Relaxed structures: Fm-3m Au(111) on R-3m Bi2Te2Se(0001)

7 cells of Au(111) on 3 of Bi2Te2Se(0001), with [2-31] along [10-10]; the film is strained by −3.0% and −3.0% in the plane and +4.0% along its normal. The learned potential PET-MAD placed the film on the substrate, for up to three pairs of terminations. DFT then relaxed up to 6 Å on each side of the interface, with the rest of the substrate held and the rest of the film rigid, and the same atoms of each slab alone.

The interface (Au35Bi18Se9Te18), relaxed in r2SCAN+rVV10:
80
Lattice="0 7.4588 0 -6.4595 -3.7294 0 0 0 53.76" pbc="T T F"
Te -6.451 -3.725 6.56
Te -4.298 0.005 6.56
Te -2.145 3.734 6.56
Bi -4.3 -2.481 8.315
Bi -6.453 1.248 8.315
Bi -2.147 1.248 8.315
Se -6.455 -1.24 10.166
Se -2.148 -1.24 10.166
Se -4.302 2.49 10.166
Bi -4.306 0 12.002
Bi 0 0 12.002
Bi -2.153 3.729 12.002
Te -4.306 -2.486 13.761
Te -2.153 1.243 13.761
Te 0 4.973 13.761
Te -2.153 -1.243 16.865
Te -4.306 2.486 16.865
Te 0 2.486 16.865
Bi -4.306 0 18.624
Bi 0 0 18.624
Bi -2.153 3.729 18.624
Se -4.306 -2.486 20.471
Se -2.153 1.243 20.471
Se 0 4.973 20.471
Bi -2.153 -1.243 22.317
Bi -4.306 2.486 22.317
Bi 0 2.486 22.317
Te -4.306 0 24.076
Te 0 0 24.076
Te -2.153 3.729 24.076
Te -4.306 -2.486 27.18
Te -2.153 1.243 27.18
Te 0 4.972 27.18
Bi -2.153 -1.243 28.939
Bi -4.306 2.486 28.939
Bi 0 2.486 28.939
Se -4.313 -0.007 30.78
Se -6.451 3.732 30.777
Se -2.156 3.727 30.785
Bi -2.159 1.233 32.623
Bi -4.298 4.973 32.605
Bi -0.016 4.972 32.634
Te -2.158 -1.246 34.436
Te -4.305 2.481 34.399
Te -0.009 2.482 34.396
Au -4.51 -0.645 37.248
Au -1.734 -0.11 37.198
Au -3.59 2.009 37.186
Au -0.828 2.56 37.186
Au -5.437 4.151 37.24
Au -2.674 4.68 37.214
Au -6.358 1.485 37.28
Au -4.174 -2.26 39.722
Au -6.026 -0.131 39.733
Au -3.254 0.412 39.704
Au -0.49 0.937 39.707
Au -5.093 2.537 39.737
Au -2.327 3.07 39.686
Au -1.413 5.738 39.735
Au -5.683 -1.757 42.16
Au -2.914 -1.224 42.16
Au -4.76 0.907 42.16
Au -1.992 1.439 42.16
Au -3.837 3.57 42.16
Au -1.069 4.103 42.16
Au -0.146 6.767 42.16
Au -4.448 -0.694 44.639
Au -1.68 -0.161 44.639
Au -6.294 1.437 44.639
Au -3.526 1.97 44.639
Au -0.757 2.503 44.639
Au -5.371 4.101 44.639
Au -2.603 4.634 44.639
Au -4.143 -2.292 47.181
Au -5.989 -0.161 47.181
Au -3.22 0.372 47.181
Au -0.452 0.905 47.181
Au -5.066 2.503 47.181
Au -2.297 3.036 47.181
Au -1.375 5.7 47.181

The strained slab of Fm-3m Au(111) alone (Au35), relaxed in r2SCAN+rVV10:
35
Lattice="0 7.4588 0 -6.4595 -3.7294 0 0 0 24" pbc="T T F"
Au -4.511 -0.657 7.024
Au -1.742 -0.125 7.023
Au -6.356 1.474 7.023
Au -3.588 2.006 7.024
Au -0.819 2.539 7.023
Au -5.433 4.137 7.024
Au -2.665 4.67 7.023
Au -4.197 -2.241 9.549
Au -6.042 -0.109 9.549
Au -3.274 0.423 9.549
Au -0.506 0.956 9.548
Au -5.119 2.554 9.549
Au -2.351 3.087 9.548
Au -1.428 5.751 9.549
Au -5.714 -1.706 12.005
Au -2.945 -1.173 12.005
Au -4.791 0.958 12.005
Au -2.023 1.491 12.005
Au -3.868 3.622 12.005
Au -1.1 4.155 12.005
Au -0.177 6.819 12.005
Au -4.479 -0.642 14.484
Au -1.711 -0.109 14.484
Au -6.325 1.489 14.484
Au -3.557 2.022 14.484
Au -0.788 2.555 14.484
Au -5.402 4.153 14.484
Au -2.634 4.686 14.484
Au -4.174 -2.24 17.026
Au -6.02 -0.109 17.026
Au -3.251 0.424 17.026
Au -0.483 0.956 17.026
Au -5.097 2.555 17.026
Au -2.329 3.087 17.026
Au -1.406 5.751 17.026
